Relaxed surfaces of NpGe3 (Pm-3m)

Miller indices refer to the conventional cell with roughly a = 4.2 Å. A slab's termination, or an adsorbate's site, needn't be the most stable one. Unless it was free, the lattice is the bulk crystal's, which may come from another functional.

A (100) slab (6 Ge and 2 Np atoms, net moment 0.6 μB), relaxed in r2SCAN with the first 4 atoms held:
8
Lattice="4.276 0 0 0 4.276 0 0 0 21.6074" pbc="T T F"
Ge 2.138 0 9.752
Ge 0 2.138 9.752
Np 0 0 11.855
Ge 2.138 2.138 11.855
Ge 2.138 2.138 7.687
Np 0 0 7.809
Ge 2.138 0 14.017
Ge 0 2.138 14.017

A (100) slab (6 Ge and 2 Np atoms, net moment 0.7 μB), relaxed in r2SCAN with the first 4 atoms held:
8
Lattice="4.276 0 0 0 4.276 0 0 0 21.6074" pbc="T T F"
Ge 2.138 2.138 6.437
Np 0 0 6.559
Ge 2.138 0 8.502
Ge 0 2.138 8.502
Np 0 0 10.539
Ge 2.138 2.138 10.922
Ge 2.138 0 12.842
Ge 0 2.138 12.842

A (100) slab with S added as an adsorbate (12 Ge, 4 Np and 1 S atoms, net moment 0.6 μB), relaxed in r2SCAN with the first 8 atoms held:
17
Lattice="4.276 4.276 0 -4.276 4.276 0 0 0 21.6074" pbc="T T F"
Ge 0 2.138 6.341
Ge -2.138 4.276 6.341
Ge 2.138 4.276 6.341
Ge 0 6.414 6.341
Np 0 0 8.502
Ge -2.138 2.138 8.502
Ge 2.138 2.138 8.502
Np 0 4.276 8.502
Ge -0.063 2.131 10.605
Ge -2.138 4.113 10.581
Ge 2.138 4.232 10.602
Ge 0.063 6.407 10.605
Ge -2.138 2.227 12.501
Np 0.087 4.261 12.692
Np 4.189 4.261 12.692
Ge -2.138 6.299 12.984
S 2.138 3.779 14.504

A (100) slab with S added as an adsorbate (12 Ge, 4 Np and 1 S atoms, net moment 0.9 μB), relaxed in r2SCAN with the first 8 atoms held:
17
Lattice="4.276 4.276 0 -4.276 4.276 0 0 0 21.6074" pbc="T T F"
Ge 0 2.138 6.341
Ge -2.138 4.276 6.341
Ge 2.138 4.276 6.341
Ge 0 6.414 6.341
Np 0 0 8.502
Ge -2.138 2.138 8.502
Ge 2.138 2.138 8.502
Np 0 4.276 8.502
Ge 0.162 2.138 10.574
Ge -2.124 4.298 10.608
Ge 2.152 4.254 10.608
Ge 0.002 6.414 10.596
Ge 2.07 2.138 12.502
Np 0.027 4.331 12.678
Np 0.027 8.497 12.678
Ge -2.006 2.138 12.972
S 0.484 6.414 14.459

A (100) slab (12 Ge and 4 Np atoms, net moment 1.4 μB), relaxed in r2SCAN with the first 8 atoms held:
16
Lattice="4.276 4.276 0 -4.276 4.276 0 0 0 21.6074" pbc="T T F"
Ge 0 2.138 6.341
Ge -2.138 4.276 6.341
Ge 2.138 4.276 6.341
Ge 0 6.414 6.341
Np 0 0 8.502
Ge -2.138 2.138 8.502
Ge 2.138 2.138 8.502
Np 0 4.276 8.502
Ge 0.003 2.14 10.577
Ge -2.138 4.304 10.582
Ge 2.138 4.291 10.58
Ge -0.003 6.416 10.577
Np -0.002 0.003 12.566
Np 0.002 4.279 12.566
Ge 2.138 6.409 12.622
Ge -2.138 6.405 12.677
